Relaxed surfaces of Ta5As4 (I4/m)

Miller indices refer to the conventional cell with roughly a = 9.8 Å, c = 3.5 Å. A slab's termination, or an adsorbate's site, needn't be the most stable one. Unless it was free, the lattice is the bulk crystal's, which may come from another functional.

A (110) slab (8 As and 10 Ta atoms), relaxed in r2SCAN+rVV10:
18
Lattice="3.4307 0 0 1.7154 6.9319 0 0 0 26.4885" pbc="T T F"
As 1.715 5.333 7.437
Ta 1.715 0.372 7.699
As 3.431 2.297 8.123
Ta 3.431 4.584 9.338
Ta 1.715 6.892 9.774
Ta 1.715 2.246 10.199
As 1.715 4.572 11.386
Ta 3.431 6.461 12.028
As 3.431 1.57 12.092
As 3.431 5.362 14.396
Ta 3.431 0.471 14.46
As 1.715 2.36 15.102
Ta 1.715 4.686 16.289
Ta 1.715 0.04 16.715
Ta 3.431 2.348 17.151
As 3.431 4.635 18.365
Ta 1.715 6.56 18.79
As 1.715 1.599 19.052

A (210) slab (20 As and 25 Ta atoms), relaxed in r2SCAN+rVV10:
45
Lattice="3.4307 0 0 0 21.9206 0 0 0 28.2355" pbc="T T F"
Ta 0 19.627 7.635
As 1.715 21.604 7.641
As 1.715 17.681 7.972
Ta 0 0.071 9.61
As 0 14.928 9.589
Ta 1.715 12.955 9.757
Ta 1.715 19.825 9.786
Ta 0 17.493 10.021
As 0 10.988 10.094
As 1.715 0.212 11.56
Ta 1.715 15.51 11.573
As 1.715 8.233 11.784
Ta 0 13.175 11.85
Ta 0 6.261 12.002
As 1.715 18.094 11.981
Ta 0 20.103 12.046
Ta 1.715 10.814 12.122
As 1.715 4.333 12.44
As 0 15.407 13.576
Ta 0 8.878 13.746
As 0 11.448 14.049
Ta 1.715 6.576 14.118
Ta 1.715 13.436 14.125
Ta 1.715 21.637 14.11
As 0 1.704 14.187
Ta 0 4.274 14.49
As 0 19.666 14.66
As 1.715 8.819 15.795
Ta 1.715 2.339 16.114
Ta 0 6.892 16.233
Ta 0 14.97 16.189
As 1.715 16.979 16.255
Ta 0 21.898 16.385
As 1.715 4.92 16.451
As 1.715 12.94 16.676
Ta 1.715 19.563 16.662
As 0 2.164 18.142
Ta 0 17.58 18.215
Ta 1.715 15.248 18.449
Ta 1.715 0.198 18.479
Ta 0 13.081 18.626
As 0 20.145 18.647
As 1.715 17.392 20.264
As 1.715 13.469 20.595
Ta 0 15.446 20.6

A (120) slab (20 As and 25 Ta atoms), relaxed in r2SCAN+rVV10:
45
Lattice="3.4307 0 0 0 21.9206 0 0 0 29.1023" pbc="T T F"
As 0 21.051 7.514
Ta 1.715 0.97 8.31
Ta 1.715 19.933 9.146
As 0 2.675 9.299
As 1.715 5.815 9.599
Ta 0 21.843 10.191
Ta 0 7.605 10.477
As 0 19.115 10.938
Ta 0 4.491 11.148
Ta 1.715 1.96 11.255
As 1.715 9.307 11.492
As 0 12.455 11.848
Ta 1.715 20.709 12.219
Ta 1.715 6.562 12.304
Ta 1.715 14.238 12.705
As 0 0.734 12.869
As 1.715 3.85 13.088
Ta 0 8.615 13.441
Ta 1.715 11.114 13.391
As 0 15.909 13.755
As 1.715 18.945 14.109
Ta 0 5.434 14.319
Ta 0 13.152 14.551
Ta 0 20.871 14.784
As 1.715 7.36 14.993
As 0 10.395 15.348
Ta 1.715 15.19 15.711
Ta 0 17.69 15.661
As 1.715 0.535 16.014
As 0 3.65 16.233
Ta 1.715 12.066 16.398
Ta 1.715 19.743 16.798
Ta 1.715 5.596 16.884
As 0 13.849 17.254
As 1.715 16.998 17.61
Ta 1.715 2.425 17.847
Ta 0 21.814 17.954
As 0 7.19 18.164
Ta 0 18.7 18.626
Ta 0 4.462 18.911
As 1.715 20.49 19.503
As 0 1.709 19.804
Ta 1.715 6.372 19.956
Ta 1.715 3.414 20.793
As 0 5.254 21.589
